Relaxed structures from a DFT study of C substituting for Si at the coincidence interface of Si-terminated CoSi2(111) with Ta-terminated WC-type TaN(0001)

They can include metastable forms and reference structures, such as a clean host or a free molecule. Learned potentials proposed many of the starting structures, and made any amorphous part.

A periodic cell (CCo35N36Si69Ta48), relaxed in r2SCAN with the first 45 atoms held:
189
Lattice="9.3964 3.255 0 -7.5171 6.51 0 -0.1639 0.9145 26.5371" pbc="T T T"
Si 1.687 0.742 0.128
Si -0.131 4.011 0.103
Si 3.576 4.045 0.129
Si 7.318 3.988 0.099
Si -3.946 4.058 0.101
Si -2.024 7.272 0.135
Si 1.707 7.274 0.096
N 1.868 2.199 21.622
N -0.972 2.737 21.575
N 6.531 3.838 21.599
N 3.727 4.382 21.619
N 0.939 4.903 21.608
N -1.88 5.462 21.583
N -4.708 6.033 21.604
N 5.61 6.568 21.572
N -2.832 8.194 21.626
N 2.803 7.103 21.67
N -0.011 7.632 21.677
N 1.852 9.805 21.669
Ta 0.573 3.221 23.025
Ta 5.259 4.99 23.018
Ta -3.072 6.56 23.031
Ta -2.212 3.837 23.082
Ta 8.086 4.396 23.073
Ta 2.438 5.461 23.113
Ta -0.325 5.97 23.085
Ta -5.94 7.055 23.11
Ta 4.397 7.661 23.074
Ta -1.253 8.77 23.114
Ta 3.425 2.756 23.169
Ta 1.547 8.18 23.328
Si 5.187 3.729 25.204
Si 1.699 3.808 25.207
Si 3.328 7.011 25.234
Si -0.369 7.232 25.238
Si -4.138 7.261 25.209
Si 1.672 10.322 25.232
Si -2.219 3.852 25.54
Co -0.35 2.758 25.626
Co -2.204 6.015 25.647
Co 5.301 6.028 25.629
Co -5.937 5.936 25.697
Co 1.456 6.027 25.702
Co -0.284 9.345 25.703
Co 3.421 2.764 26.134
Si -0.182 1.832 1.577
Si -5.814 5.09 1.587
Si -2.044 5.097 1.583
Si 1.696 5.099 1.59
Si 5.455 5.108 1.578
Si -0.167 8.357 1.589
Si 3.582 1.84 1.794
Co -3.929 4.014 2.349
Co 7.333 4.017 2.346
Co 1.667 0.736 2.385
Co -0.176 3.999 2.352
Co 3.581 4.05 2.387
Co -2.017 7.246 2.39
Co 1.704 7.263 2.355
Si -2.058 2.925 3.156
Si 1.695 2.925 3.174
Si 5.466 2.93 3.166
Si -3.933 6.172 3.165
Si -0.152 6.157 3.17
Si 3.588 6.205 3.167
Si 1.674 9.423 3.163
Si -3.939 4.006 4.669
Si -0.184 3.995 4.677
Si 3.576 4.002 4.697
Si 7.327 4.005 4.669
Si 1.697 7.249 4.677
Si -5.825 7.262 4.693
Si -2.053 7.253 4.697
Co 1.685 9.426 5.447
Co -2.07 2.917 5.453
Co 1.698 2.921 5.473
Co 5.454 2.912 5.457
Co -3.937 6.18 5.453
Co -0.178 6.156 5.466
Co 3.583 6.166 5.461
Si -0.187 1.83 6.212
Si -2.063 5.082 6.24
Si 5.457 5.075 6.246
Si -0.184 8.332 6.215
Si 3.573 8.343 6.175
Si 3.574 1.832 6.252
Si 1.702 5.087 6.251
Si -2.082 2.913 7.74
Si 5.439 2.903 7.74
Si -3.925 6.183 7.737
Si 1.694 9.41 7.731
Si 1.691 2.923 7.767
Si -0.198 6.148 7.76
Si 3.591 6.118 7.753
Co -0.218 1.839 8.526
Co -0.224 8.314 8.522
Co 3.63 8.289 8.458
Co 3.579 1.835 8.594
Co 5.464 5.045 8.588
Co -2.079 5.069 8.575
Co 1.695 5.096 8.583
Si -5.845 7.23 9.191
Si -3.901 3.941 9.312
Si -0.215 4.001 9.33
Si 3.578 3.986 9.344
Si 7.34 3.969 9.303
Si -2.1 7.208 9.339
Si 1.708 7.306 9.261
Si -0.362 8.323 10.723
Si 3.767 8.298 10.659
Si 3.499 1.742 10.848
Si -0.204 1.865 10.756
Si 1.673 4.953 10.771
Si 5.48 5.01 10.849
Si -2.106 5.06 10.864
Co -6.023 7.11 11.471
Co 1.734 8.289 11.546
Co -3.914 3.82 11.82
Co 7.533 3.761 11.812
Co -0.204 4.146 11.777
Co 3.51 4.125 11.815
Co -2.069 7.165 11.846
Si -1.976 2.695 12.213
Si 5.333 2.925 12.191
Si 3.298 6.476 12.202
Si 0.412 6.562 12.169
Si 1.688 2.754 12.264
Si -4.142 6.082 12.28
C 1.838 9.783 12.737
Ta 5.317 4.934 14.164
Ta -5.97 7.128 14.237
Ta 1.569 8.141 14.247
Ta 3.448 2.795 14.319
Ta 8.14 4.371 14.334
Ta 0.543 3.324 14.427
Ta -2.213 3.896 14.378
Ta 2.463 5.432 14.377
Ta -0.383 5.98 14.406
Ta 4.407 7.653 14.355
Ta -1.225 8.701 14.38
Ta -3.093 6.601 14.462
N 1.868 2.223 15.796
N -0.986 2.756 15.846
N 6.561 3.854 15.783
N 3.752 4.39 15.777
N -4.713 6.025 15.816
N 5.607 6.559 15.787
N 2.804 7.086 15.802
N 0.006 7.628 15.842
N 1.872 9.8 15.763
N 0.917 4.924 15.871
N -1.912 5.481 15.899
N -2.816 8.212 15.855
Ta 5.308 4.93 17.226
Ta -5.969 7.098 17.243
Ta 3.431 2.762 17.258
Ta 0.609 3.294 17.28
Ta -2.217 3.84 17.275
Ta 8.126 4.382 17.253
Ta 2.493 5.473 17.268
Ta -0.325 6.015 17.295
Ta -3.155 6.565 17.295
Ta 4.359 7.643 17.255
Ta 1.556 8.181 17.257
Ta -1.261 8.732 17.272
N 1.867 2.208 18.715
N -0.962 2.748 18.717
N 6.558 3.844 18.706
N 3.741 4.385 18.709
N 0.929 4.928 18.727
N -1.894 5.47 18.729
N -4.725 6.015 18.716
N 5.612 6.554 18.704
N 2.797 7.102 18.729
N -0.007 7.645 18.736
N -2.834 8.195 18.728
N 1.863 9.803 18.719
Ta 5.301 4.925 20.148
Ta 3.427 2.758 20.184
Ta 0.612 3.293 20.163
Ta -2.212 3.839 20.159
Ta 8.121 4.373 20.169
Ta 2.49 5.472 20.185
Ta -0.321 6.012 20.187
Ta -3.15 6.56 20.169
Ta -5.973 7.095 20.18
Ta 4.361 7.647 20.171
Ta 1.549 8.182 20.225
Ta -1.268 8.723 20.187

A periodic cell (CCo35N36Si69Ta48), relaxed in r2SCAN with the first 45 atoms held:
189
Lattice="9.3964 3.255 0 -7.5171 6.51 0 -0.1639 0.9145 26.5371" pbc="T T T"
Si 1.687 0.742 0.128
Si -0.131 4.011 0.103
Si 3.576 4.045 0.129
Si 7.318 3.988 0.099
Si -3.946 4.058 0.101
Si -2.024 7.272 0.135
Si 1.707 7.274 0.096
N 1.868 2.199 21.622
N -0.972 2.737 21.575
N 6.531 3.838 21.599
N 3.727 4.382 21.619
N 0.939 4.903 21.608
N -1.88 5.462 21.583
N -4.708 6.033 21.604
N 5.61 6.568 21.572
N -2.832 8.194 21.626
N 2.803 7.103 21.67
N -0.011 7.632 21.677
N 1.852 9.805 21.669
Ta 0.573 3.221 23.025
Ta 5.259 4.99 23.018
Ta -3.072 6.56 23.031
Ta -2.212 3.837 23.082
Ta 8.086 4.396 23.073
Ta 2.438 5.461 23.113
Ta -0.325 5.97 23.085
Ta -5.94 7.055 23.11
Ta 4.397 7.661 23.074
Ta -1.253 8.77 23.114
Ta 3.425 2.756 23.169
Ta 1.547 8.18 23.328
Si 5.187 3.729 25.204
Si 1.699 3.808 25.207
Si 3.328 7.011 25.234
Si -0.369 7.232 25.238
Si -4.138 7.261 25.209
Si 1.672 10.322 25.232
Si -2.219 3.852 25.54
Co -0.35 2.758 25.626
Co -2.204 6.015 25.647
Co 5.301 6.028 25.629
Co -5.937 5.936 25.697
Co 1.456 6.027 25.702
Co -0.284 9.345 25.703
Co 3.421 2.764 26.134
Si -0.188 1.806 1.585
Si -2.053 5.072 1.592
Si 1.691 5.071 1.6
Si 5.45 5.079 1.587
Si -0.174 8.33 1.6
Si 3.574 8.319 1.596
Si 3.572 1.797 1.801
Co 1.653 0.702 2.398
Co -3.941 3.981 2.36
Co -0.184 3.971 2.362
Co 3.577 4.012 2.397
Co 7.327 3.986 2.357
Co -2.027 7.212 2.407
Co 1.695 7.231 2.37
Si -2.067 2.891 3.168
Si 1.686 2.888 3.19
Si 5.461 2.891 3.187
Si -3.947 6.132 3.191
Si -0.162 6.121 3.198
Si 3.575 6.166 3.188
Si 1.664 9.384 3.195
Si -3.965 3.933 4.69
Si -0.195 3.934 4.693
Si 3.57 3.933 4.718
Si 7.319 3.94 4.687
Si -5.849 7.185 4.714
Si -2.073 7.175 4.725
Si 1.678 7.188 4.705
Co 1.685 2.846 5.491
Co 5.458 2.835 5.487
Co -2.084 2.853 5.466
Co -3.971 6.092 5.489
Co -0.19 6.089 5.505
Co 3.553 6.097 5.494
Co 1.663 9.35 5.494
Si -0.209 1.761 6.237
Si 3.568 1.753 6.245
Si -2.083 5.008 6.264
Si 1.679 5.003 6.292
Si 5.441 5.005 6.254
Si -0.199 8.248 6.301
Si 3.544 8.258 6.27
Si -2.115 2.825 7.772
Si 1.664 2.817 7.79
Si 5.466 2.798 7.79
Si -3.976 6.04 7.787
Si -0.218 6.05 7.808
Si 3.538 6.023 7.794
Si 1.652 9.295 7.791
Co -0.261 1.729 8.551
Co 3.589 1.718 8.553
Co -2.105 4.971 8.59
Co 1.654 4.967 8.638
Co 5.432 4.964 8.574
Co -0.197 8.198 8.649
Co 3.523 8.163 8.609
Si -5.853 7.147 9.131
Si 3.544 3.867 9.343
Si 7.295 3.841 9.381
Si -3.954 3.872 9.379
Si -0.235 3.891 9.387
Si -2.069 7.118 9.421
Si 1.637 7.09 9.445
Si 3.555 1.632 10.799
Si -0.256 1.699 10.8
Si 5.434 4.911 10.825
Si 1.632 4.926 10.937
Si -2.089 4.975 10.871
Si 3.498 8.127 10.86
Si -0.219 8.076 10.971
Co -5.89 7.063 11.331
Co 3.51 3.875 11.738
Co -3.907 3.801 11.805
Co 7.22 3.769 11.804
Co -0.224 3.9 11.786
Co -2.113 7.046 11.881
Co 1.605 7.02 12.046
Si -2.038 2.642 12.203
Si 1.698 2.564 12.214
Si 5.277 2.752 12.177
Si -4.155 6.016 12.247
Si 3.634 6.042 12.159
Si 1.727 9.382 12.265
C 0.808 5.206 12.81
Ta 5.336 4.944 14.126
Ta 3.444 2.798 14.308
Ta 0.566 3.377 14.342
Ta -2.213 3.925 14.349
Ta 8.139 4.392 14.331
Ta 2.456 5.456 14.316
Ta -0.35 6.084 14.289
Ta -5.95 7.121 14.261
Ta 4.385 7.66 14.297
Ta -3.102 6.63 14.42
Ta -1.212 8.724 14.368
Ta 1.567 8.158 14.456
N 5.617 6.576 15.745
N 1.867 2.242 15.772
N -0.968 2.786 15.803
N 6.579 3.878 15.769
N 3.762 4.394 15.752
N 0.913 4.957 15.808
N -4.713 6.03 15.794
N 2.815 7.096 15.834
N -2.815 8.232 15.833
N 1.875 9.833 15.806
N -1.893 5.508 15.851
N -0.001 7.651 15.87
Ta 3.434 2.776 17.244
Ta 0.613 3.315 17.247
Ta -2.208 3.859 17.245
Ta 8.132 4.406 17.25
Ta 5.312 4.945 17.207
Ta -5.964 7.116 17.243
Ta 4.368 7.653 17.245
Ta 2.498 5.481 17.251
Ta -0.326 6.03 17.271
Ta -3.147 6.576 17.271
Ta 1.559 8.198 17.295
Ta -1.262 8.747 17.27
N 1.869 2.222 18.704
N -0.958 2.764 18.702
N 6.56 3.858 18.697
N 3.744 4.395 18.697
N 0.93 4.936 18.708
N -1.89 5.479 18.712
N -4.718 6.024 18.705
N 5.619 6.565 18.69
N 2.805 7.107 18.729
N -0.01 7.652 18.738
N -2.833 8.203 18.719
N 1.866 9.82 18.725
Ta -2.21 3.846 20.149
Ta 5.302 4.932 20.141
Ta 3.429 2.763 20.177
Ta 0.613 3.299 20.153
Ta 8.121 4.381 20.166
Ta 2.492 5.476 20.179
Ta -0.32 6.016 20.179
Ta -3.147 6.564 20.161
Ta -5.97 7.102 20.178
Ta 4.365 7.652 20.166
Ta 1.55 8.187 20.231
Ta -1.269 8.729 20.185

A slab (CCo35N36Si69Ta48), relaxed in r2SCAN with the first 45 atoms held:
189
Lattice="9.3964 3.255 0 -7.5171 6.51 0 0 0 37.41" pbc="T T F"
N -0.974 2.744 13.722
N -3.788 3.32 13.722
N 6.529 3.841 13.749
N 0.934 4.908 13.749
N -1.882 5.469 13.722
N -4.71 6.039 13.749
N -0.03 0.044 13.817
N 4.682 1.687 13.768
N 1.865 2.205 13.768
N 3.722 4.386 13.768
N 2.799 7.108 13.817
N -0.016 7.635 13.817
Ta -1.312 1.146 15.223
Ta 0.571 3.227 15.17
Ta -2.215 3.844 15.227
Ta -5.002 4.412 15.223
Ta 5.255 4.995 15.17
Ta -0.329 5.974 15.223
Ta -3.073 6.565 15.17
Ta 1.574 0.55 15.258
Ta 6.261 2.263 15.258
Ta 3.423 2.759 15.314
Ta 2.434 5.465 15.258
Ta 1.544 8.184 15.473
Si -0.207 0.553 17.38
Si 5.188 3.728 17.352
Si 1.702 3.803 17.352
Si 3.328 7.006 17.38
Si -0.368 7.228 17.38
Si -4.138 7.257 17.352
Si -2.215 3.844 17.686
Co -0.345 2.753 17.779
Co 7.234 2.831 17.846
Co -5.937 5.933 17.846
Co -2.204 6.009 17.779
Co 1.456 6.023 17.846
Co 5.302 6.026 17.779
Co 3.423 2.759 18.279
Si 1.526 1.652 18.813
Si -0.294 4.922 18.784
Si 7.155 4.897 18.784
Si -4.108 4.968 18.784
Si 3.413 4.956 18.813
Si -2.187 8.18 18.813
Si 1.544 8.184 18.778
C -0.02 7.642 5.237
Ta 6.238 2.221 6.449
Ta -0.336 6.009 6.448
Ta 1.57 0.599 6.512
Ta -1.279 1.112 6.518
Ta 3.401 2.778 6.509
Ta 0.6 3.274 6.508
Ta -2.221 3.816 6.506
Ta -5.008 4.396 6.51
Ta 5.28 4.948 6.508
Ta 2.469 5.486 6.519
Ta -3.138 6.564 6.515
Ta 1.549 8.187 6.455
N -0.014 0.054 7.99
N 4.664 1.679 7.984
N 1.857 2.216 7.986
N -0.965 2.742 7.974
N -3.782 3.302 7.983
N 6.55 3.855 7.985
N 3.722 4.398 7.977
N 0.922 4.918 7.985
N -1.909 5.463 7.981
N -4.706 6.021 7.977
N 2.807 7.099 7.989
N -0.02 7.644 7.982
Ta 1.545 0.589 9.416
Ta -1.276 1.125 9.412
Ta 6.242 2.218 9.403
Ta 3.422 2.761 9.413
Ta 0.603 3.299 9.408
Ta -2.214 3.842 9.404
Ta -5.034 4.39 9.413
Ta 5.299 4.93 9.408
Ta 2.48 5.476 9.415
Ta -0.334 6.014 9.4
Ta -3.15 6.56 9.407
Ta 1.545 8.185 9.414
N -0.023 0.04 10.881
N 4.679 1.68 10.867
N 1.86 2.213 10.868
N -0.965 2.752 10.862
N -3.784 3.306 10.86
N 6.553 3.84 10.864
N 3.729 4.388 10.87
N 0.918 4.93 10.863
N -1.895 5.472 10.858
N -4.72 6.018 10.867
N 2.792 7.106 10.881
N -0.017 7.643 10.874
Ta 1.541 0.588 12.332
Ta -1.28 1.122 12.321
Ta 6.244 2.214 12.328
Ta 3.423 2.759 12.332
Ta 0.607 3.297 12.305
Ta -2.214 3.844 12.3
Ta -5.039 4.396 12.321
Ta 5.297 4.928 12.305
Ta 2.484 5.475 12.332
Ta -0.325 6.015 12.317
Ta -3.151 6.562 12.305
Ta 1.543 8.184 12.372
Si -0.342 2.747 20.258
Si 7.188 2.763 20.269
Si -5.972 6.006 20.268
Si -2.204 6.013 20.259
Si 1.537 6.018 20.27
Si 5.296 6.023 20.26
Si 3.419 2.761 20.471
Co -4.087 4.931 21.033
Co -0.337 4.917 21.03
Co 7.173 4.933 21.033
Co 1.545 8.186 21.035
Co 1.507 1.653 21.073
Co 3.421 4.97 21.073
Co -2.185 8.165 21.067
Si -2.216 3.842 21.836
Si 1.535 3.845 21.849
Si 5.306 3.848 21.846
Si -4.095 7.09 21.849
Si -0.313 7.08 21.836
Si 3.426 7.128 21.847
Si -0.365 0.578 21.85
Si 1.537 1.67 23.382
Si -4.091 4.93 23.356
Si -0.334 4.923 23.35
Si 3.422 4.935 23.381
Si 7.178 4.928 23.355
Si -2.213 8.18 23.374
Si 1.544 8.185 23.356
Co -0.345 0.586 24.144
Co -2.214 3.84 24.131
Co 1.544 3.841 24.143
Co 5.3 3.841 24.138
Co -4.096 7.097 24.142
Co -0.331 7.091 24.117
Co 3.426 7.108 24.139
Si 7.177 2.749 24.882
Si -0.338 2.756 24.897
Si 3.422 2.756 24.904
Si -5.978 6.016 24.902
Si -2.211 6.01 24.877
Si 1.545 6.014 24.881
Si 5.303 6.013 24.892
Si -0.336 0.592 26.45
Si -2.216 3.833 26.436
Si 1.551 3.834 26.447
Si 5.3 3.843 26.438
Si -4.102 7.093 26.446
Si -0.334 7.091 26.412
Si 3.43 7.097 26.44
Co 3.433 2.75 27.217
Co 7.178 2.75 27.18
Co -0.336 2.763 27.212
Co -5.982 6.005 27.215
Co -2.213 6.004 27.176
Co 1.549 6.011 27.177
Co 5.303 6.008 27.204
Si 1.545 1.668 27.97
Si -4.093 4.929 27.971
Si -0.329 4.935 27.96
Si 3.42 4.92 27.976
Si 7.186 4.918 27.97
Si -2.205 8.167 27.965
Si 1.532 8.173 27.965
Si 3.464 2.724 29.517
Si -0.331 2.803 29.515
Si 7.181 2.769 29.472
Si -6.019 5.986 29.516
Si -2.228 6 29.468
Si 1.559 6 29.468
Si 5.302 6.007 29.501
Co 1.543 1.666 30.246
Co -0.331 4.981 30.236
Co -2.166 8.145 30.241
Co 1.493 8.148 30.24
Co -4.106 4.924 30.258
Co 3.429 4.91 30.265
Co 7.189 4.934 30.258
Si -0.323 0.595 30.871
Si -2.219 3.835 30.882
Si 1.55 3.816 30.872
Si 5.305 3.843 30.886
Si -4.115 7.097 30.871
Si 3.429 7.089 30.885

A slab (CCo35N36Si69Ta48), relaxed in r2SCAN with the first 45 atoms held:
189
Lattice="9.3964 3.255 0 -7.5171 6.51 0 0 0 37.41" pbc="T T F"
N -0.974 2.744 13.722
N -3.788 3.32 13.722
N 6.529 3.841 13.749
N 0.934 4.908 13.749
N -1.882 5.469 13.722
N -4.71 6.039 13.749
N -0.03 0.044 13.817
N 4.682 1.687 13.768
N 1.865 2.205 13.768
N 3.722 4.386 13.768
N 2.799 7.108 13.817
N -0.016 7.635 13.817
Ta -1.312 1.146 15.223
Ta 0.571 3.227 15.17
Ta -2.215 3.844 15.227
Ta -5.002 4.412 15.223
Ta 5.255 4.995 15.17
Ta -0.329 5.974 15.223
Ta -3.073 6.565 15.17
Ta 1.574 0.55 15.258
Ta 6.261 2.263 15.258
Ta 3.423 2.759 15.314
Ta 2.434 5.465 15.258
Ta 1.544 8.184 15.473
Si -0.207 0.553 17.38
Si 5.188 3.728 17.352
Si 1.702 3.803 17.352
Si 3.328 7.006 17.38
Si -0.368 7.228 17.38
Si -4.138 7.257 17.352
Si -2.215 3.844 17.686
Co -0.345 2.753 17.779
Co 7.234 2.831 17.846
Co -5.937 5.933 17.846
Co -2.204 6.009 17.779
Co 1.456 6.023 17.846
Co 5.302 6.026 17.779
Co 3.423 2.759 18.279
Si 1.526 1.652 18.813
Si -0.294 4.922 18.784
Si 7.155 4.897 18.784
Si -4.108 4.968 18.784
Si 3.413 4.956 18.813
Si -2.187 8.18 18.813
Si 1.544 8.184 18.778
Ta 1.543 0.589 6.506
Ta -1.275 1.131 6.505
Ta 6.243 2.217 6.506
Ta 3.423 2.76 6.504
Ta 0.604 3.302 6.502
Ta -2.215 3.845 6.5
Ta -5.035 4.388 6.505
Ta 5.302 4.929 6.502
Ta 2.483 5.473 6.506
Ta -0.335 6.016 6.505
Ta -3.155 6.558 6.502
Ta 1.544 8.185 6.511
N -0.022 0.045 7.984
N 4.677 1.676 7.98
N 1.858 2.216 7.979
N -0.962 2.758 7.977
N -3.782 3.303 7.977
N 6.555 3.844 7.98
N 3.735 4.387 7.979
N 0.918 4.93 7.98
N -1.901 5.473 7.976
N -4.721 6.015 7.98
N 2.795 7.101 7.984
N -0.02 7.643 7.984
Ta 1.543 0.589 9.412
Ta -1.275 1.13 9.409
Ta 6.243 2.216 9.412
Ta 3.423 2.759 9.409
Ta 0.605 3.301 9.405
Ta -2.215 3.844 9.4
Ta -5.036 4.388 9.409
Ta 5.301 4.929 9.405
Ta 2.483 5.473 9.412
Ta -0.334 6.016 9.409
Ta -3.154 6.558 9.405
Ta 1.544 8.184 9.424
N -0.024 0.041 10.88
N 4.677 1.679 10.866
N 1.86 2.213 10.866
N -0.964 2.755 10.857
N -3.784 3.306 10.857
N 6.554 3.842 10.863
N 3.732 4.386 10.866
N 0.92 4.93 10.862
N -1.897 5.473 10.857
N -4.722 6.017 10.862
N 2.793 7.104 10.88
N -0.017 7.643 10.88
Ta 1.541 0.589 12.331
Ta -1.28 1.123 12.32
Ta 6.244 2.214 12.331
Ta 3.423 2.759 12.331
Ta 0.607 3.297 12.304
Ta -2.215 3.844 12.299
Ta -5.039 4.396 12.32
Ta 5.297 4.929 12.304
Ta 2.485 5.475 12.331
Ta -0.325 6.014 12.321
Ta -3.152 6.562 12.304
Ta 1.544 8.184 12.376
Si -0.34 2.747 20.261
Si 7.188 2.76 20.269
Si -5.973 6.004 20.269
Si -2.203 6.012 20.257
Si 1.537 6.016 20.268
Si 5.297 6.019 20.259
Si 3.421 2.753 20.471
Co -4.086 4.928 21.028
Co -0.337 4.92 21.032
Co 7.175 4.929 21.032
Co 1.541 8.182 21.039
Co 1.506 1.649 21.073
Co 3.421 4.965 21.067
Co -2.181 8.159 21.069
Si -2.215 3.839 21.828
Si 1.534 3.842 21.844
Si 5.306 3.843 21.838
Si -4.095 7.086 21.844
Si -0.314 7.079 21.849
Si 3.425 7.125 21.835
Si -0.364 0.573 21.853
Si -4.093 4.924 23.347
Si 1.537 1.662 23.38
Si -0.333 4.926 23.354
Si 3.42 4.924 23.373
Si 7.184 4.919 23.354
Si -2.213 8.168 23.375
Si 1.54 8.182 23.361
Co -2.212 3.838 24.118
Co 1.541 3.837 24.136
Co 5.302 3.825 24.125
Co -4.097 7.085 24.135
Co -0.333 7.093 24.145
Co 3.42 7.1 24.122
Co -0.341 0.579 24.153
Si 5.301 6.003 24.846
Si 3.419 2.744 24.89
Si -0.34 2.753 24.894
Si 7.178 2.752 24.913
Si -5.974 6.003 24.909
Si -2.213 6.002 24.89
Si 1.543 6.008 24.891
Si -2.218 3.824 26.418
Si 1.536 3.833 26.432
Si 5.285 3.812 26.421
Si -4.088 7.076 26.433
Si -0.339 7.121 26.449
Si 3.409 7.088 26.416
Si -0.308 0.573 26.456
Co 5.275 5.981 27.13
Co 3.411 2.724 27.197
Co -0.339 2.752 27.213
Co 7.182 2.793 27.232
Co -5.94 5.974 27.23
Co -2.208 5.994 27.201
Co 1.535 6.024 27.194
Si 3.371 4.881 27.928
Si 1.543 1.642 27.975
Si -4.055 4.879 27.964
Si -0.314 4.935 27.955
Si 7.165 4.964 27.98
Si -2.212 8.175 27.965
Si 1.542 8.191 27.981
Si 5.122 5.906 29.336
Si 3.409 2.709 29.511
Si -0.304 2.772 29.496
Si 7.167 2.855 29.526
Si -5.827 5.906 29.526
Si -2.169 5.993 29.488
Si 1.544 6.062 29.506
Co 3.372 4.892 30.239
Co -2.188 8.171 30.243
Co 1.543 1.557 30.26
Co -2.34 2.138 30.315
Co -3.773 4.589 30.288
Co -0.342 4.906 30.264
Co 1.561 8.309 30.27
C -1.936 4.011 30.484
Si -0.504 0.734 30.934
Si 1.535 3.783 30.92
Si 5.294 3.831 30.891
Si -4.037 6.982 30.915
Si -0.282 7.111 30.885
Si 3.398 7.093 30.912

A slab (CCo35N36Si69Ta48), relaxed in r2SCAN with the first 45 atoms held:
189
Lattice="9.3964 3.255 0 -7.5171 6.51 0 0 0 37.41" pbc="T T F"
N -0.974 2.744 13.722
N -3.788 3.32 13.722
N 6.529 3.841 13.749
N 0.934 4.908 13.749
N -1.882 5.469 13.722
N -4.71 6.039 13.749
N -0.03 0.044 13.817
N 4.682 1.687 13.768
N 1.865 2.205 13.768
N 3.722 4.386 13.768
N 2.799 7.108 13.817
N -0.016 7.635 13.817
Ta -1.312 1.146 15.223
Ta 0.571 3.227 15.17
Ta -2.215 3.844 15.227
Ta -5.002 4.412 15.223
Ta 5.255 4.995 15.17
Ta -0.329 5.974 15.223
Ta -3.073 6.565 15.17
Ta 1.574 0.55 15.258
Ta 6.261 2.263 15.258
Ta 3.423 2.759 15.314
Ta 2.434 5.465 15.258
Ta 1.544 8.184 15.473
Si -0.207 0.553 17.38
Si 5.188 3.728 17.352
Si 1.702 3.803 17.352
Si 3.328 7.006 17.38
Si -0.368 7.228 17.38
Si -4.138 7.257 17.352
Si -2.215 3.844 17.686
Co -0.345 2.753 17.779
Co 7.234 2.831 17.846
Co -5.937 5.933 17.846
Co -2.204 6.009 17.779
Co 1.456 6.023 17.846
Co 5.302 6.026 17.779
Co 3.423 2.759 18.279
Si 1.526 1.652 18.813
Si -0.294 4.922 18.784
Si 7.155 4.897 18.784
Si -4.108 4.968 18.784
Si 3.413 4.956 18.813
Si -2.187 8.18 18.813
Si 1.544 8.184 18.778
Ta 1.543 0.589 6.506
Ta -1.275 1.131 6.505
Ta 6.243 2.217 6.506
Ta 3.423 2.76 6.504
Ta 0.604 3.302 6.502
Ta -2.215 3.845 6.5
Ta -5.035 4.388 6.505
Ta 5.302 4.929 6.502
Ta 2.483 5.473 6.506
Ta -0.335 6.016 6.505
Ta -3.155 6.558 6.502
Ta 1.544 8.185 6.511
N -0.022 0.045 7.985
N 4.677 1.676 7.98
N 1.858 2.216 7.98
N -0.962 2.758 7.977
N -3.782 3.303 7.977
N 6.555 3.844 7.98
N 3.735 4.387 7.98
N 0.918 4.93 7.98
N -1.901 5.473 7.977
N -4.721 6.015 7.98
N 2.795 7.101 7.985
N -0.02 7.643 7.985
Ta 1.543 0.589 9.412
Ta -1.275 1.13 9.409
Ta 6.243 2.216 9.412
Ta 3.423 2.759 9.409
Ta 0.605 3.301 9.405
Ta -2.215 3.844 9.401
Ta -5.036 4.388 9.409
Ta 5.301 4.929 9.405
Ta 2.483 5.473 9.412
Ta -0.334 6.016 9.409
Ta -3.154 6.558 9.405
Ta 1.544 8.184 9.424
N -0.024 0.041 10.88
N 4.678 1.679 10.866
N 1.86 2.213 10.866
N -0.964 2.755 10.857
N -3.784 3.306 10.857
N 6.554 3.842 10.863
N 3.732 4.386 10.866
N 0.92 4.93 10.862
N -1.897 5.473 10.857
N -4.722 6.017 10.863
N 2.793 7.104 10.88
N -0.017 7.643 10.88
Ta 1.541 0.589 12.331
Ta -1.28 1.123 12.32
Ta 6.244 2.214 12.331
Ta 3.423 2.759 12.331
Ta 0.607 3.297 12.304
Ta -2.215 3.844 12.299
Ta -5.039 4.396 12.32
Ta 5.297 4.929 12.304
Ta 2.485 5.475 12.331
Ta -0.325 6.014 12.321
Ta -3.152 6.562 12.304
Ta 1.544 8.184 12.376
Si -0.34 2.751 20.258
Si 7.188 2.765 20.269
Si -5.972 6.008 20.268
Si -2.203 6.015 20.259
Si 1.538 6.019 20.268
Si 5.296 6.026 20.259
Si 3.423 2.762 20.471
Co -4.085 4.935 21.03
Co -0.335 4.921 21.03
Co 7.175 4.937 21.032
Co 1.544 8.187 21.037
Co 1.508 1.655 21.072
Co 3.422 4.973 21.07
Co -2.181 8.165 21.07
Si -0.364 0.581 21.847
Si -2.214 3.846 21.831
Si 1.537 3.848 21.847
Si 5.307 3.851 21.843
Si -4.094 7.093 21.847
Si -0.311 7.082 21.839
Si 3.428 7.132 21.842
Si 1.539 1.677 23.381
Si -4.088 4.936 23.351
Si -0.329 4.93 23.351
Si 3.426 4.94 23.378
Si 7.18 4.933 23.355
Si -2.212 8.186 23.379
Si 1.547 8.194 23.359
Co -0.344 0.595 24.14
Co -2.211 3.846 24.124
Co 1.55 3.846 24.139
Co 5.301 3.847 24.132
Co -4.099 7.101 24.139
Co -0.328 7.1 24.125
Co 3.43 7.116 24.132
Si -0.334 2.765 24.896
Si 3.426 2.757 24.91
Si 7.178 2.758 24.893
Si -5.981 6.022 24.905
Si -2.212 6.016 24.871
Si 1.55 6.019 24.877
Si 5.305 6.017 24.879
Si -0.344 0.613 26.444
Si -2.211 3.849 26.429
Si 1.567 3.838 26.441
Si 5.305 3.845 26.432
Si -4.115 7.092 26.441
Si -0.328 7.098 26.424
Si 3.431 7.106 26.43
Co 3.439 2.742 27.225
Co -0.324 2.794 27.21
Co 7.18 2.76 27.199
Co -6.003 6.013 27.218
Co -2.218 6.021 27.167
Co 1.562 6.016 27.174
Co 5.306 6.021 27.185
Si 7.192 4.956 27.947
Si 1.538 1.678 27.986
Si -4.109 4.934 27.958
Si 3.448 4.916 27.967
Si -0.329 4.958 27.97
Si -2.205 8.169 27.981
Si 1.53 8.17 27.981
Si 1.62 5.947 29.437
Si -2.267 5.966 29.436
Si 3.465 2.707 29.534
Si -0.331 2.848 29.524
Si 7.181 2.811 29.455
Si -6.038 5.976 29.528
Si 5.316 6.013 29.493
Co -4.122 4.931 30.242
Co 7.208 4.941 30.229
Co 1.514 1.662 30.264
Co 3.465 4.888 30.258
Co -0.323 5.077 30.259
Co 1.371 8.034 30.318
Co -2.06 8.056 30.319
C -0.347 7.661 30.623
Si -0.346 0.544 30.91
Si -2.212 3.847 30.897
Si 1.548 3.826 30.898
Si 5.336 3.809 30.924
Si -4.111 7.105 30.895
Si 3.42 7.085 30.909
